Relaxed surfaces of LaNi12B6 (Cmc21)

Miller indices refer to the conventional cell with roughly a = 9.6 Å, b = 7.4 Å, c = 11.1 Å. A slab's termination, or an adsorbate's site, needn't be the most stable one. Unless it was free, the lattice is the bulk crystal's, which may come from another functional.

A (101) slab (36 B, 6 La and 72 Ni atoms), relaxed in r2SCAN with the first 38 atoms held:
114
Lattice="7.3526 0 0 0 14.5639 0 0 0 25.738" pbc="T T F"
La 2.445 1.028 11.424
La 1.232 8.31 11.424
Ni 6.83 1.735 12.038
B 5.951 6.017 12.029
Ni 4.199 9.017 12.038
B 5.078 13.299 12.029
Ni 1.161 3.737 12.095
Ni 2.516 11.019 12.095
Ni 3.58 3.889 12.215
Ni 0.097 11.171 12.215
Ni 3.928 6.567 12.308
Ni 7.101 13.849 12.308
Ni 6.092 4.058 12.368
Ni 4.937 11.34 12.368
B 4.883 2.433 12.643
B 6.145 9.715 12.643
B 2.275 5.458 12.673
B 1.402 12.74 12.673
Ni 5.065 0.416 13.187
Ni 0.251 5.812 13.178
Ni 5.964 7.698 13.187
Ni 3.425 13.094 13.178
B 7.092 0.642 13.776
B 3.937 7.924 13.776
B 0.101 3.832 13.856
B 3.575 11.114 13.856
Ni 1.161 2.076 14.011
Ni 2.516 9.358 14.011
Ni 3.58 2.216 14.144
Ni 0.097 9.498 14.144
Ni 2.288 6.842 14.173
Ni 1.389 14.124 14.173
B 3.416 0.176 14.314
Ni 6.092 2.391 14.291
Ni 2.021 4.351 14.306
B 0.26 7.458 14.314
Ni 4.937 9.673 14.291
Ni 1.655 11.633 14.306
La 6.113 4.144 8.058
La 4.916 11.426 8.058
Ni 3.185 4.916 8.517
Ni 0.491 12.198 8.517
B 1.517 1.829 8.638
Ni 4.859 6.875 8.58
B 2.159 9.111 8.638
Ni 6.17 14.157 8.58
Ni 3.389 2.33 8.758
Ni 2.418 7.205 8.785
Ni 0.288 9.612 8.758
Ni 1.258 14.487 8.785
Ni 7.305 7.112 8.858
Ni 3.724 14.393 8.858
B 5.09 1.296 9.011
B 1.258 5.611 9.023
B 5.939 8.578 9.011
B 2.418 12.893 9.023
Ni 7.099 1.686 9.508
Ni 1.386 3.575 9.524
Ni 3.93 8.967 9.508
Ni 2.291 10.857 9.524
B 3.428 3.772 10.118
B 0.248 11.054 10.118
B 3.773 6.973 10.24
B 7.256 14.255 10.24
Ni 4.845 5.206 10.409
Ni 6.184 12.488 10.409
Ni 5.083 2.694 10.539
Ni 7.265 5.343 10.529
Ni 5.946 9.976 10.539
Ni 3.764 12.625 10.529
Ni 5.331 0.209 10.717
B 7.112 3.297 10.71
Ni 2.414 5.514 10.71
Ni 5.698 7.491 10.717
B 3.917 10.579 10.71
Ni 1.262 12.796 10.71
La 4.89 5.156 14.971
La 6.139 12.438 14.971
Ni 4.874 0.599 15.64
Ni 0.52 5.866 15.611
Ni 6.155 7.881 15.64
Ni 3.156 13.148 15.611
B 2.33 2.905 15.672
B 1.346 10.187 15.672
Ni 7.322 0.798 15.804
Ni 3.707 8.08 15.804
Ni 0.327 3.39 15.947
Ni 3.349 10.672 15.947
Ni 2.446 0.955 15.982
Ni 1.231 8.237 15.982
B 2.426 6.568 16.243
B 1.251 13.85 16.243
B 5.955 2.318 16.301
B 5.074 9.6 16.301
Ni 2.338 4.559 16.85
Ni 1.338 11.841 16.85
Ni 3.946 2.66 16.907
Ni 7.083 9.942 16.907
B 0.257 4.826 17.333
B 3.419 12.108 17.333
B 3.887 0.608 17.392
B 7.142 7.89 17.392
Ni 6.124 6.141 17.482
Ni 4.904 13.423 17.482
Ni 3.776 6.379 17.621
Ni 7.253 13.661 17.621
Ni 5.977 3.726 17.676
B 4.207 4.511 17.679
Ni 5.052 11.008 17.676
B 6.822 11.793 17.679
Ni 5.742 1.113 17.793
Ni 1.198 6.531 17.807
Ni 5.287 8.395 17.793
Ni 2.478 13.813 17.807

A (111) slab (24 B, 4 La and 48 Ni atoms), relaxed in r2SCAN with the first 29 atoms held:
76
Lattice="6.0229 0 0 1.5349 12.4494 0 0 0 25.6328" pbc="T T F"
Ni 4.021 10.825 10.786
B 5.225 3.331 10.945
B 2.182 11.677 10.895
B 2.158 2.553 11.11
Ni 3.417 4.174 11.104
B 6.818 8.787 11.091
B 2.08 5.776 11.254
Ni 3.964 1.737 11.46
Ni 0.948 4.173 11.594
B 3.751 9.088 11.828
Ni 0.39 1.793 11.875
Ni 2.268 7.629 12.089
Ni 2.005 10.099 12.159
Ni 6.68 12.146 12.258
Ni 5.558 9.694 12.435
La 5.24 6.541 12.665
Ni 4.955 3.446 12.967
Ni 2.422 2.902 13.095
Ni 2.295 5.406 13.232
B 4.965 1.393 13.301
La 3.736 12.316 13.515
B 0.771 4.015 13.61
B 6.896 10.718 13.676
Ni 3.535 8.965 13.813
B 2.476 7.222 14.049
Ni 7.028 8.624 14.043
B 3.649 4.17 14.287
Ni 0.413 2.178 14.463
Ni 5.173 0.002 14.738
Ni 6.527 6.119 7.879
Ni 4.033 5.67 8.06
Ni 3.856 8.109 8.189
B 6.466 4.25 8.298
La 3.723 2.587 8.48
B 2.378 6.725 8.474
B 1.019 0.861 8.675
Ni 4.963 11.799 8.792
B 4.005 10.001 8.925
Ni 2.516 11.358 8.897
B 5.221 6.942 9.12
Ni 2.006 4.894 9.287
Ni 0.725 2.705 9.463
Ni 5.442 4.927 9.805
Ni 5.509 0.589 9.854
Ni 1 7.127 10.01
Ni 2.556 9.016 9.999
Ni 3.493 6.65 10.173
Ni 5.046 8.654 10.214
Ni 6.554 10.638 10.228
Ni 2 0.733 10.358
B 5.352 12.321 10.647
Ni 3.897 2.185 14.933
Ni 5.494 10.254 14.975
Ni 1.018 6.292 15.127
Ni 5.454 4.382 15.168
Ni 1.953 3.873 15.3
Ni 3.465 5.881 15.349
Ni 5.024 7.874 15.363
Ni 1.959 10.466 15.511
B 3.761 9.627 15.783
Ni 2.472 8.116 15.962
B 6.655 8.999 16.13
Ni 1.897 1.471 16.22
B 3.704 0.616 16.283
B 5.3 6.068 16.319
B 2.163 12.32 16.312
B 0.56 3.048 16.47
Ni 3.949 11.543 16.484
Ni 5.515 1.438 16.648
Ni 6.342 11.553 16.932
B 2.18 6.352 17.011
Ni 0.757 4.931 17.123
Ni 5.061 9.433 17.242
Ni 6.505 7.379 17.269
La 3.776 3.828 17.531
Ni 4.014 6.969 17.453

A (132) slab (60 B, 10 La and 120 Ni atoms), relaxed in r2SCAN with the first 70 atoms held:
190
Lattice="12.5437 0 0 -4.3659 14.1171 0 0 0 26.6822" pbc="T T F"
Ni 1.669 3.8 11.311
Ni 8.455 1.331 11.376
B 3.842 11.658 11.396
Ni 5.007 0.445 11.478
Ni 7.376 6.165 11.517
Ni 0.397 8.542 11.455
Ni 5.701 10.791 11.483
Ni 4.957 5.615 11.658
B 1.053 1.976 11.854
Ni -0.683 3.148 11.949
B 6.587 4.316 11.886
B -1.638 8.42 11.861
Ni 2.718 13.3 11.969
B 0.956 10.312 12.179
B 6.664 1.179 12.323
Ni 6.99 12.989 12.384
B 9.701 0.154 12.513
B 7.853 7.836 12.493
Ni 0.49 12.22 12.494
B 1.187 7.142 12.694
Ni 2.754 5.754 12.831
Ni 0.284 5.301 12.861
Ni -0.989 10.063 12.907
Ni 5.791 7.609 12.976
Ni 2.646 11.062 13.046
Ni 2.102 0.695 13.053
Ni 7.409 2.936 13.079
Ni 4.715 12.435 13.116
B -3.723 13.333 13.113
B -0.534 13.824 13.074
Ni 12.216 1.042 13.219
Ni 9.98 2.114 13.21
La 4.241 2.955 13.318
La 9.788 5.313 13.307
Ni 9.55 8.594 13.337
Ni 7.238 9.566 13.258
Ni -0.68 7.574 13.44
B 6.362 11.348 13.388
Ni -1.96 12.351 13.49
Ni 1.134 2.976 13.635
B 4.579 6.092 13.576
Ni 4.826 9.882 13.555
Ni 8.113 0.599 13.697
Ni 6.438 5.225 13.662
Ni 1.378 8.996 13.657
Ni 5.694 0.049 13.838
B 11.642 2.854 14.04
B -2.575 10.527 14.034
Ni 3.455 7.734 14.149
Ni 8.232 11.699 14.128
B 2.958 12.867 14.066
B 1.693 4.746 14.359
B 3.035 9.73 14.503
Ni 7.727 7.423 14.563
B 8.59 2.27 14.672
Ni 1.227 6.654 14.673
B 6.072 8.706 14.693
B 1.924 1.576 14.873
Ni 3.491 0.187 15.011
Ni -3.345 13.852 15.04
Ni -0.252 4.496 15.087
Ni 6.528 2.043 15.156
Ni 3.383 5.496 15.226
Ni -1.527 9.247 15.233
Ni 5.452 6.869 15.295
B 9.557 7.767 15.292
B 0.203 8.258 15.254
Ni 3.78 11.487 15.258
Ni 8.587 9.593 15.399
Ni 6.351 10.665 15.39
B 3.778 7.41 8.234
Ni -2.735 10.067 8.233
Ni 3.203 9.186 8.334
B 10.659 4.807 8.377
B 8.323 11.29 8.363
B 4.069 4.042 8.475
Ni 3.244 2.306 8.608
Ni 5.649 2.763 8.59
Ni 8.733 4.616 8.65
Ni 1.935 7.08 8.699
Ni 5.481 8.108 8.82
Ni 7.546 9.486 8.75
B -0.868 10.394 8.825
B 2.292 10.819 8.826
Ni 0.582 11.799 8.761
Ni 10.555 0.135 8.879
Ni -4.051 13.159 8.929
La 7.209 0.01 9.04
La 0.069 2.351 8.961
Ni -0.113 5.485 9.035
Ni 10.195 6.61 8.975
B 9.182 8.373 9.017
Ni -1.84 12.173 8.97
Ni 2.262 4.595 9.116
Ni 0.866 9.352 9.053
B 7.556 3.057 9.221
Ni 4.301 5.905 9.235
Ni 7.731 6.952 9.157
Ni 6.577 11.724 9.23
Ni -0.362 14.096 9.247
Ni 9.431 2.307 9.361
Ni 4.174 11.094 9.528
B 0.166 7.483 9.59
B -2.358 14.021 9.613
Ni 6.385 4.742 9.734
B 5.817 9.906 9.655
Ni -1.424 8.716 9.768
B 4.654 1.706 9.951
B 5.955 6.719 10.119
Ni 10.604 4.447 10.294
B 8.948 5.74 10.296
B 7.098 13.332 10.323
Ni 4.12 3.634 10.426
B 0.431 12.728 10.501
Ni 2.62 1.508 10.721
Ni -0.482 10.867 10.732
Ni 1.988 11.35 10.676
Ni 5.045 13.154 10.759
Ni 6.305 2.501 10.892
B -0.085 4.777 10.941
B 3.102 5.289 10.889
Ni 1.35 6.257 10.864
Ni 6.692 8.513 10.913
Ni 8.338 3.9 10.96
Ni 9.23 7.687 11.025
Ni 0.642 0.051 11.145
Ni 10.881 1.014 11.11
Ni -1.059 6.621 11.092
La 3.485 8.518 11.083
La 8.996 10.856 11.129
B 9.981 2.783 11.234
Ni -1.427 13.154 11.267
Ni 7.955 3.98 15.429
Ni 10.281 3.041 15.515
La 0.622 11.499 15.536
La 6.137 13.886 15.465
Ni 0.07 2.021 15.602
B 7.094 5.782 15.555
Ni 5.578 4.338 15.748
Ni -1.183 6.785 15.658
B 5.322 0.526 15.781
Ni 2.128 3.445 15.809
Ni -2.48 11.521 15.779
Ni 2.788 13.765 15.833
Ni 4.494 9.144 15.903
Ni 2.046 8.615 15.98
Ni 4.218 2.194 16.23
Ni 8.994 6.114 16.177
B 3.642 7.271 16.193
B 8.035 11.41 16.247
B 10.783 4.959 16.307
B -1.935 13.321 16.517
Ni 8.45 1.918 16.803
B 3.779 4.21 16.775
Ni 1.95 1.097 16.893
B 4.954 10.798 16.898
B 6.851 3.173 16.957
Ni 9.921 8.263 17.22
Ni -0.158 8.559 17.179
B -1.54 10.067 17.325
Ni -3.845 13.015 17.309
B 0.915 2.74 17.389
Ni 4.533 5.945 17.396
Ni 2.939 10.564 17.413
Ni 4.351 12.559 17.427
Ni -0.246 14.115 17.443
Ni 6.19 1.293 17.505
B 10.335 2.202 17.513
Ni -0.819 3.634 17.469
Ni 7.117 5.222 17.513
Ni 9.335 4.088 17.553
La 6.958 8.335 17.6
Ni 6.644 11.71 17.606
B 7.859 0.192 17.677
Ni 12.076 1.196 17.739
La 1.35 5.861 17.654
Ni 9.038 10.518 17.693
Ni -1.775 6.056 17.916
Ni 3.393 8.138 17.888
B 1.649 9.122 17.851
Ni -1.545 12.008 17.923
Ni 2.005 12.824 17.885
Ni 5.233 3.582 18.017
Ni 2.81 3.052 18.077
B 8.857 5.97 18.112
Ni 9.794 0.455 18.229
B 4.36 1.824 18.214
Ni 0.447 10.636 18.186
B 7.037 13.526 18.192
B 0.22 12.529 18.409

A (201) slab (36 B, 6 La and 72 Ni atoms), relaxed in r2SCAN with the first 41 atoms held:
114
Lattice="7.3526 0 0 -3.6763 11.9928 0 0 0 28.3797" pbc="T T F"
Ni 2.288 9.518 11.806
B 0.26 10.148 11.754
B 5.078 1.141 12.197
Ni -0.251 1.75 12.297
B 0.101 6.551 12.407
Ni 2.021 7.182 12.681
Ni 5.065 3.092 12.796
Ni -1.161 10.979 12.945
B 1.402 0.802 12.979
Ni 3.773 11.16 13.014
Ni 1.161 4.923 13.083
La -2.445 8.194 13.12
Ni 1.261 11.368 13.109
Ni 3.58 5.096 13.168
B -0.26 3.485 13.29
Ni -1.261 5.308 13.255
Ni 3.425 1.291 13.355
Ni 0.523 9.053 13.492
B 3.416 3.202 13.943
B 2.469 9.9 13.859
Ni 1.389 2.573 13.994
B 2.275 6.188 14.386
Ni 0.251 6.797 14.486
B -0.101 11.599 14.596
Ni 1.655 0.236 14.869
Ni 2.288 8.14 14.984
Ni 4.837 4.034 15.134
Ni -0.097 4.215 15.202
B -1.402 5.849 15.167
La 6.121 1.249 15.308
Ni 2.416 4.422 15.297
Ni -1.161 9.97 15.272
Ni 3.773 10.144 15.357
Ni 1.261 10.355 15.444
Ni 3.928 6.339 15.543
B 0.26 8.533 15.479
Ni 3.154 2.107 15.68
B 1.207 2.955 16.048
B 3.937 8.25 16.131
Ni -1.389 7.62 16.183
B -2.275 11.236 16.574
B 1.507 3.061 8.147
Ni 3.357 3.532 8.136
B 3.874 8.582 8.303
Ni -1.645 9.144 8.394
Ni 1.433 4.985 8.534
B 5.049 2.638 8.615
Ni 6.146 0.929 8.671
Ni 1.228 1.231 8.742
Ni 4.868 6.866 8.74
La 1.241 10.097 8.787
Ni 3.694 1.152 8.888
Ni -0.275 3.193 8.938
B 3.392 5.39 8.865
Ni -0.007 7.095 8.899
Ni 2.473 7.218 8.863
Ni -3.228 10.842 9.086
B -1.308 11.671 9.36
B -0.306 5.155 9.49
Ni 5.084 4.494 9.555
B -1.347 8.123 9.991
B -0.098 1.532 10.211
Ni 3.947 8.629 10.248
Ni 5.319 2.151 10.523
Ni -1.374 10.058 10.631
Ni 1.151 5.936 10.765
Ni 3.58 6.095 10.829
B 2.232 7.72 10.763
La 2.445 3.15 10.94
Ni -1.282 6.327 10.925
Ni 2.511 11.858 10.88
Ni 3.752 0.039 10.975
Ni 1.246 0.247 11.045
B 3.934 10.436 11.091
Ni 0.263 8.244 11.177
Ni -0.524 4.024 11.281
B 4.894 4.816 11.635
Ni -0.264 11.836 16.667
B 3.778 4.688 16.828
Ni 5.703 5.281 17.066
Ni 1.391 1.195 17.188
Ni 2.512 9.084 17.326
Ni 4.846 3.044 17.439
La 1.228 6.28 17.441
Ni 0.057 9.287 17.382
B 1.383 10.857 17.385
Ni -0.108 3.193 17.51
Ni -2.438 9.472 17.498
B 3.422 1.598 17.648
Ni 2.413 3.413 17.659
Ni 3.436 11.367 17.723
Ni 4.19 7.11 17.846
Ni 5.074 0.672 18.271
B -1.234 7.988 18.261
B -0.208 1.289 18.399
B 5.965 4.306 18.789
Ni 3.999 4.854 18.938
B 3.521 9.787 19.095
Ni 1.584 10.288 19.247
Ni -1.367 6.272 19.434
Ni 1.21 2.193 19.505
Ni 3.658 2.297 19.515
Ni 2.499 8.064 19.541
Ni 6.16 2.516 19.621
B 2.301 3.924 19.639
Ni 0.111 8.238 19.647
La -1.211 11.416 19.629
Ni 0.357 4.499 19.748
Ni -2.457 8.466 19.744
B 3.926 6.68 19.794
Ni 6.734 0.13 19.979
B 5.033 1.03 20.199
B 0.487 6.421 20.206
Ni 2.287 5.766 20.393

A (101) slab (36 B, 6 La and 72 Ni atoms), relaxed in r2SCAN with the first 40 atoms held:
114
Lattice="7.3526 0 0 0 14.5639 0 0 0 26.4529" pbc="T T F"
La 6.121 4.154 11.424
La 4.908 11.436 11.424
B 1.402 1.86 12.029
Ni 3.154 4.861 12.038
B 2.275 9.142 12.029
Ni 0.523 12.143 12.038
Ni 4.837 6.863 12.095
Ni 6.192 14.145 12.095
Ni 7.256 7.014 12.215
Ni 3.773 14.296 12.215
Ni 3.425 2.411 12.308
Ni 0.251 9.693 12.308
Ni 2.416 7.184 12.368
Ni 1.261 14.466 12.368
B 1.207 5.559 12.643
B 2.469 12.841 12.643
B 5.078 1.302 12.673
B 5.951 8.584 12.673
Ni 7.101 1.656 13.178
Ni 1.389 3.542 13.187
Ni 3.928 8.938 13.178
Ni 2.288 10.824 13.187
B 3.416 3.768 13.776
B 0.26 11.05 13.776
B 3.778 6.957 13.856
B 7.251 14.239 13.856
Ni 4.837 5.201 14.011
Ni 6.192 12.483 14.011
Ni 7.256 5.341 14.144
Ni 3.773 12.623 14.144
Ni 5.065 2.686 14.173
Ni 5.964 9.968 14.173
Ni 5.331 0.194 14.306
B 7.092 3.302 14.314
Ni 2.416 5.517 14.291
Ni 5.698 7.476 14.306
B 3.937 10.584 14.314
Ni 1.261 12.799 14.291
La 2.445 1.028 15.029
La 1.232 8.31 15.029
La 1.233 14.56 8.044
Ni 4.164 0.766 8.53
Ni 6.833 8.038 8.544
Ni 2.493 2.73 8.596
Ni 1.234 10.044 8.607
B 5.169 4.966 8.682
B 5.808 12.221 8.655
Ni 4.943 3.057 8.791
Ni 7.028 5.432 8.807
Ni 6.133 10.329 8.794
Ni 3.954 12.798 8.754
Ni 0.057 2.927 8.87
Ni 3.701 10.328 8.935
B 6.092 1.444 9.021
B 2.281 11.738 9.032
B 1.382 4.41 9.073
B 4.962 8.758 9.069
Ni 3.408 4.807 9.532
Ni 5.037 6.72 9.548
Ni 0.262 12.098 9.505
Ni 5.975 13.984 9.52
B 7.08 6.89 10.145
B 3.936 14.196 10.143
B 0.135 10.088 10.24
B 3.586 2.843 10.25
Ni 2.513 1.056 10.415
Ni 1.178 8.325 10.401
Ni 0.093 1.18 10.533
Ni 1.407 5.837 10.529
Ni 3.579 8.474 10.499
Ni 2.269 13.115 10.547
Ni 4.947 1.373 10.714
Ni 1.65 3.329 10.731
B 3.402 6.452 10.686
Ni 6.103 8.635 10.722
Ni 2.044 10.619 10.736
B 0.245 13.707 10.708
Ni 6.829 1.727 15.626
Ni 1.191 3.732 15.645
Ni 4.2 8.994 15.614
B 6.022 6.049 15.683
Ni 2.501 11.015 15.665
B 5.02 13.315 15.674
Ni 3.644 3.93 15.81
Ni 0.046 11.195 15.813
Ni 7.058 13.847 15.921
Ni 6.127 4.095 15.992
Ni 4.012 6.522 15.955
Ni 4.899 11.353 15.978
B 4.939 2.447 16.26
B 2.274 5.455 16.304
B 6.119 9.701 16.273
B 1.362 12.704 16.326
Ni 5.02 0.392 16.879
Ni 0.272 5.795 16.933
Ni 6.022 7.7 16.88
Ni 3.417 13.072 16.967
B 3.919 7.95 17.341
B 7.092 0.669 17.392
B 0.222 3.737 17.403
Ni 1.247 1.971 17.511
Ni 2.447 9.283 17.516
B 3.494 11.026 17.466
Ni 3.607 2.235 17.647
B 3.149 0.377 17.723
Ni 2.303 6.854 17.692
B 0.542 7.657 17.717
Ni 0.074 9.541 17.698
Ni 1.369 14.117 17.706
Ni 6.165 2.386 17.823
Ni 2.077 4.244 17.794
Ni 4.885 9.663 17.823
Ni 1.593 11.533 17.828
La 6.106 12.481 18.362

A (313) slab (60 B, 10 La and 120 Ni atoms), relaxed in r2SCAN with the first 73 atoms held:
190
Lattice="12.0165 0 0 3.7881 14.0626 0 0 0 28.0358" pbc="T T F"
Ni 12.09 7.067 11.837
Ni 4.374 9.228 11.81
B 7.379 2.499 11.933
Ni 10.684 11.118 11.925
Ni 4.203 11.68 11.895
La 7.098 7.762 12.149
B 1.852 3.089 12.173
Ni 3.556 4.137 12.171
Ni 3.905 6.817 12.151
Ni 10.191 8.646 12.15
Ni 10.034 3.751 12.346
Ni 9.122 1.392 12.43
Ni 9.747 6.185 12.359
Ni 14.084 8.483 12.354
Ni 6.423 10.749 12.388
B 11.51 5.173 12.527
Ni 11.978 13.126 12.473
Ni 0.998 1.23 12.633
B 11.036 1.997 12.564
Ni 5.773 3.383 12.809
Ni 12.901 10.666 12.803
B 12.17 8.751 12.913
B 5.025 5.367 13.012
Ni 5.803 13.065 13.135
Ni 6.814 1.029 13.277
Ni 8.647 10.308 13.253
B 7.72 12.183 13.283
Ni 12.254 3.48 13.364
Ni 9.635 12.815 13.449
B 8.737 4.945 13.542
B 3.81 8.248 13.545
Ni 3.192 10.226 13.723
B 4.947 11.245 13.732
Ni 7.997 3.117 13.82
B 11.432 11.761 13.813
Ni 2.542 2.678 14.005
Ni 6.822 5.249 14.121
Ni 11.123 7.41 14.094
B 9.336 8.614 14.065
La 14.627 13.275 14.056
B 2.111 0.682 14.217
Ni 5.416 9.3 14.209
Ni 10.951 9.862 14.179
Ni 10.654 4.999 14.435
La 1.83 5.944 14.433
Ni 4.923 6.828 14.434
B 8.601 1.271 14.457
Ni 10.304 2.32 14.455
Ni 4.766 1.934 14.63
Ni 4.479 4.367 14.643
Ni 8.815 6.666 14.638
Ni 13.171 8.932 14.672
Ni 7.642 13.637 14.714
B 5.767 0.179 14.848
B 6.241 3.355 14.811
Ni 6.709 11.308 14.757
Ni 11.534 13.475 14.917
Ni 0.504 1.565 15.093
Ni 7.633 8.848 15.087
B 6.901 6.933 15.197
B 11.773 3.549 15.296
Ni 12.552 11.247 15.419
Ni 3.379 8.49 15.537
Ni 6.986 1.662 15.648
B 14.468 10.365 15.567
Ni 5.334 13.274 15.561
Ni 4.367 10.997 15.733
B 3.469 3.127 15.826
B 10.558 6.43 15.829
Ni 9.94 8.408 16.007
B 11.696 9.427 16.016
Ni 2.728 1.299 16.104
B 6.164 9.943 16.097
Ni 1.284 0.367 8.055
Ni 4.227 7.13 8.389
B 3.64 8.957 8.63
Ni 12.621 2.581 8.671
B 2.486 1.806 8.786
Ni 5.321 4.753 8.819
Ni 4.375 2.39 8.977
Ni 3.465 0.088 9.076
B 11.692 0.86 9.178
B 14.252 11.969 9.209
Ni 13.736 13.837 9.203
Ni 6.514 6.805 9.305
B 7.308 8.554 9.253
B 5.917 1.341 9.449
Ni 5.39 8.945 9.547
B 7.918 12.325 9.548
La 9.333 2.907 9.574
Ni 13.02 6.301 9.628
Ni 9.654 11.09 9.632
Ni 3.905 12.954 9.644
Ni 9.516 13.486 9.609
B 12.578 4.332 9.666
Ni 3.398 10.498 9.794
B 7.071 4.978 9.857
Ni 9.118 8.574 9.921
La 12.351 9.573 9.887
Ni 7.36 10.359 10.018
Ni 2.37 3.298 10.126
Ni 3.274 5.608 10.066
Ni 8.725 6.092 10.103
Ni 2.906 8.049 10.129
Ni 11.771 12.538 10.093
Ni 1.447 0.882 10.287
Ni 6.314 3.077 10.322
B 4.297 3.864 10.267
B 4.762 7.057 10.266
Ni 11 5.204 10.522
Ni 6.145 12.489 10.47
B 10.362 7.155 10.646
B 5.422 10.615 10.605
Ni 7.307 0.831 10.791
Ni 12.038 2.863 10.974
B 12.978 14.035 10.984
Ni 5.504 5.313 11.116
Ni 13.941 12.146 11.101
Ni 11.107 0.59 11.169
B 9.084 10.058 11.224
B 1.985 6.726 11.303
B 10.273 13.029 11.375
Ni 8.457 12.045 11.469
Ni 13.243 4.91 11.588
B 4.636 13.565 11.554
Ni 7.82 4.504 11.705
La 4.094 1.028 11.796
B 14.622 10.379 11.75
Ni 9.287 0.864 16.281
La 9.364 11.439 16.264
Ni 5.868 5.577 16.36
B 4.091 6.789 16.376
Ni 1.567 3.431 16.459
Ni 12.182 7.475 16.47
Ni 5.697 8.051 16.475
B 12.687 12.949 16.499
Ni 4.998 0.535 16.719
Ni 5.35 3.172 16.716
La 8.61 4.103 16.656
Ni 11.67 5.007 16.689
B 7.085 13.515 16.746
Ni 11.492 0.092 16.868
Ni 11.176 2.522 16.873
Ni 7.923 7.098 16.923
Ni 3.538 4.852 16.978
Ni 13.508 9.444 17.043
Ni 14.378 11.801 16.972
B 0.951 1.545 17.166
B 4.31 12.415 17.164
Ni 6.285 11.646 17.272
Ni 11.036 13.808 17.307
Ni 2.387 7.015 17.387
B 6.506 1.711 17.61
B 1.665 5.101 17.622
Ni 10.191 6.69 17.831
Ni 7.218 9.44 17.815
Ni 12.052 11.451 17.765
B 9.184 8.515 17.869
Ni 5.483 13.923 17.933
Ni 11.134 9.098 18.039
B 10.103 1.347 18.149
B 5.29 4.615 18.119
Ni 4.745 6.571 18.239
B 6.487 7.525 18.315
B 12.947 8.099 18.363
Ni 13.233 13.569 18.401
La 4.111 9.68 18.494
Ni 7.787 13.152 18.512
Ni 12.457 3.75 18.593
Ni 12.464 6.224 18.64
B 7.76 11.218 18.639
B 10.868 4.956 18.695
Ni 6.932 5.555 18.679
La 3.263 2.366 18.85
Ni 11.977 1.368 18.886
Ni 8.2 1.592 18.871
Ni 6.386 3.181 18.928
Ni 3.466 12.751 18.895
B 13.814 11.656 19.025
Ni 9.94 12.286 19.014
Ni 5.876 0.64 19.083
Ni 10.127 3.121 19.062
Ni 8.218 7.573 19.236
Ni 9.149 9.989 19.171
B 11.017 10.627 19.348
B 11.387 13.72 19.288
Ni 12.953 9.878 19.375
B 8.221 3.554 19.459
Ni 9.101 5.27 19.462
Ni 12.171 12.085 20.059

A (021) slab (36 B, 6 La and 72 Ni atoms), relaxed in r2SCAN with the first 44 atoms held:
114
Lattice="9.5415 0 0 4.7707 11.601 0 0 0 26.1888" pbc="T T F"
Ni 1.277 0.177 11.168
Ni 8.264 0.177 11.168
B 4.771 1.218 11.307
La 4.771 8.877 11.395
Ni 2.962 2.264 11.498
Ni 6.58 2.264 11.498
Ni 3.498 6.042 11.696
Ni 6.043 6.042 11.696
Ni 4.771 3.938 11.771
Ni 9.541 7.58 11.794
B 7.582 7.279 11.961
B 11.501 7.279 11.961
B 2.741 4.152 12.119
B 6.801 4.152 12.119
Ni 3.498 0.025 12.344
Ni 6.043 0.025 12.344
Ni 7.809 9.199 12.616
Ni 11.274 9.199 12.616
Ni 8.264 5.456 12.728
Ni 10.818 5.456 12.728
B 1.959 1.173 12.876
B 7.582 1.173 12.876
Ni 9.541 1.314 13.19
B 4.771 6.372 13.243
B 9.541 10.249 13.158
Ni 6.039 10.828 13.401
Ni 13.044 10.828 13.401
Ni 1.732 3.101 13.507
Ni 7.809 3.101 13.507
B 9.541 4.266 13.705
Ni 6.58 7.323 13.718
Ni 12.503 7.323 13.718
Ni 3.503 4.875 13.859
Ni 6.039 4.875 13.859
La 4.771 2.11 14.289
B 6.801 9.205 14.357
B 12.282 9.205 14.357
Ni 4.771 8.825 14.506
Ni 8.264 10.613 14.654
Ni 10.818 10.613 14.654
B 9.541 0.053 14.794
La 9.541 7.712 14.882
Ni 1.809 1.099 14.985
Ni 7.733 1.099 14.985
B 9.541 2.353 8.046
Ni 1.609 3.398 8.235
Ni 7.932 3.398 8.235
Ni 8.216 7.187 8.291
Ni 10.867 7.187 8.291
Ni 9.541 5.178 8.455
Ni 4.771 8.582 8.575
B 7.553 5.326 8.691
B 11.53 5.326 8.691
B 6.671 8.368 8.702
B 12.412 8.368 8.702
Ni 1.255 1.085 8.839
Ni 8.286 1.085 8.839
Ni 3.529 6.54 9.185
Ni 6.013 6.54 9.185
Ni 6.453 10.288 9.233
Ni 12.63 10.288 9.233
B 2.778 2.271 9.381
B 6.764 2.271 9.381
B 4.771 11.31 9.603
B 9.541 7.489 9.734
Ni 4.771 2.493 9.765
Ni 3.462 0.414 9.874
Ni 6.079 0.414 9.874
Ni 3.038 4.242 10.01
Ni 6.503 4.242 10.01
B 4.771 5.298 10.182
Ni 7.811 8.5 10.261
Ni 11.272 8.5 10.261
Ni 8.266 6.026 10.434
Ni 10.817 6.026 10.434
La 9.541 3.187 10.803
B 7.521 10.385 10.875
B 11.562 10.385 10.875
Ni 9.541 10.043 11.008
Ni 8.286 4.882 15.174
Ni 10.797 4.882 15.174
Ni 9.541 2.761 15.251
Ni 4.771 6.433 15.292
B 2.802 6.116 15.429
B 6.74 6.116 15.429
B 2.025 3.001 15.643
B 7.516 3.001 15.643
Ni 6.049 10.478 15.867
Ni 13.034 10.478 15.867
Ni 6.548 8.035 16.044
Ni 12.535 8.035 16.044
Ni 3.472 4.341 16.286
Ni 6.069 4.341 16.286
B 2.833 0.016 16.392
B 6.709 0.016 16.392
Ni 4.771 0.148 16.525
B 4.771 8.996 16.574
Ni 3.181 1.977 16.873
Ni 6.361 1.977 16.873
B 9.541 5.367 16.964
Ni 8.292 9.715 16.962
Ni 10.791 9.715 16.962
B 4.771 3.11 17.054
Ni 7.712 6.17 17.152
Ni 11.371 6.17 17.152
Ni 8.316 3.749 17.276
Ni 10.767 3.749 17.276
La 9.541 1.025 17.563
Ni 9.541 7.638 17.702
B 7.601 8.048 17.741
B 11.482 8.048 17.741
Ni 6.012 9.228 18.038
Ni 13.071 9.228 18.038
La 4.771 6.433 18.121
